Relaxed crystal structures

Ac2NiFeO6 (Fm-3m), relaxed in r2SCAN+U:
{"group": "Fm-3m", "cell": {"a": 7.884}, "sites": [["Ac", "8c", 0.25, 0.25, 0.25], ["Ni", "4a", 0, 0, 0], ["Fe", "4b", 0.5, 0.5, 0.5], ["O", "24e", 0.2523, 0, 0]]}
